Relaxed point defects in Cs2Mg3Te4 (Ibam)

Each is one defect in a periodic cell, named by the atoms that it adds and removes. Nearby atoms may have rearranged, and its site needn't be the most stable one. Unless it was free, the lattice is the bulk crystal's, which may come from another functional.

Li in place of one Mg atom (Cs12LiMg17Te24, charge +1), loosely relaxed in r2SCAN+rVV10:
54
Lattice="0 12.9633 0 9.9926 6.4817 -7.7853 -9.9926 6.4817 -7.7853" pbc="T T T"
Te 1.802 24.122 -13.462
Te 1.507 18.002 -13.438
Te -1.49 21.237 -13.352
Te -1.055 14.399 -12.659
Mg 3.25 12.882 -11.888
Mg 3.158 16.48 -11.926
Mg -0.001 10.004 -11.677
Li -0.013 16.708 -11.699
Mg 0.001 19.599 -11.681
Mg -3.284 22.46 -11.651
Mg 3.286 22.466 -11.702
Mg -3.247 12.872 -11.459
Mg -3.169 16.475 -11.432
Te 1.061 14.41 -10.693
Te 4.719 11.384 -10.067
Te 4.916 17.603 -10.058
Te -5.15 21.15 -10.102
Te -4.767 14.667 -10.01
Te 1.491 21.232 -10.011
Te -1.803 11.148 -9.883
Te -1.509 17.996 -9.934
Cs 4.732 8.032 -7.898
Cs -8.401 8.081 -7.855
Cs -8.171 14.558 -7.921
Cs 8.488 17.865 -7.877
Cs -5.134 11.418 -7.78
Cs 8.279 11.449 -7.815
Cs -4.861 17.905 -7.789
Cs 1.707 17.921 -7.762
Cs 1.5 11.382 -7.698
Cs 5.26 14.517 -7.673
Cs -1.592 14.567 -7.722
Cs -1.821 8.065 -7.647
Te -5.234 8.194 -5.566
Te 1.891 14.665 -5.603
Te -1.527 4.747 -5.468
Te 5.279 4.899 -5.498
Te 1.527 8.17 -5.506
Te 5.072 11.12 -5.515
Te -4.846 14.671 -5.474
Te -1.889 11.288 -5.419
Mg 3.386 3.494 -3.953
Mg 3.452 12.929 -3.987
Mg 0.001 6.463 -3.893
Mg -3.414 9.466 -3.87
Mg 3.407 9.462 -3.92
Mg -0.003 9.935 -3.893
Mg 0 15.919 -3.892
Mg -3.388 3.499 -3.837
Mg -3.459 12.933 -3.8
Te 1.887 11.281 -2.365
Te 1.534 4.749 -2.318
Te -1.537 8.166 -2.285
Te -1.898 14.67 -2.184

Li in place of one Mg atom (Cs12LiMg17Te24, charge +2, atomic moments summing to 0.6 μB), relaxed in r2SCAN+rVV10:
54
Lattice="0 12.9633 0 9.9926 6.4817 -7.7853 -9.9926 6.4817 -7.7853" pbc="T T T"
Te 1.6 17.802 -13.418
Te 1.786 11.238 -13.315
Te -1.691 14.571 -13.195
Te -1.529 21.014 -13.212
Li -0.024 16.253 -11.769
Mg 0.013 9.888 -11.654
Mg -3.437 12.94 -11.702
Mg 3.319 12.949 -11.691
Mg -3.259 16.354 -11.657
Mg 3.27 16.389 -11.749
Mg 0.245 19.432 -11.699
Mg -3.326 22.476 -11.666
Mg 3.352 22.462 -11.691
Te 1.64 14.636 -10.194
Te -1.785 11.32 -10.098
Te 4.856 11.279 -10.058
Te -1.585 17.972 -10.141
Te -4.832 14.664 -10.032
Te 5.075 17.677 -10.048
Te -5.12 21.151 -10.034
Te 1.565 21.16 -10.01
Cs -8.427 8.037 -7.76
Cs 4.859 8.01 -7.803
Cs -5.115 11.399 -7.785
Cs 1.547 11.394 -7.776
Cs 8.249 11.374 -7.795
Cs -8.166 14.509 -7.834
Cs -1.557 14.524 -7.809
Cs 5.137 14.465 -7.808
Cs -4.862 17.902 -7.773
Cs 1.777 17.872 -7.782
Cs 8.444 17.863 -7.795
Cs -1.772 8.087 -7.747
Te 5.135 4.728 -5.558
Te -1.491 4.772 -5.537
Te -5.133 8.145 -5.521
Te 1.527 8.175 -5.526
Te 4.942 11.213 -5.528
Te -1.828 11.288 -5.482
Te 1.818 14.58 -5.509
Te -4.841 14.671 -5.547
Mg 3.323 3.431 -3.891
Mg -3.331 3.461 -3.914
Mg 0.039 6.468 -3.896
Mg -3.338 9.474 -3.871
Mg 3.36 9.489 -3.912
Mg 0.016 9.926 -3.903
Mg -3.444 12.931 -3.885
Mg 3.462 12.945 -3.91
Mg -0.006 15.954 -3.892
Te 1.506 4.741 -2.269
Te -1.486 8.164 -2.253
Te 1.842 11.293 -2.303
Te -1.851 14.621 -2.269
